Relaxed crystal structures

SrAl2O(BO3)2 (R-3c), relaxed in r2SCAN:
{"group": "R-3c", "cell": {"a": 4.915, "c": 47.997}, "sites": [["Sr", "6b", 0, 0, 0], ["Al", "12c", 0, 0, 0.215], ["B", "12c", 0, 0, 0.1327], ["O", "6a", 0, 0, 0.25], ["O", "36f", 0.0293, 0.4229, 0.0327]]}
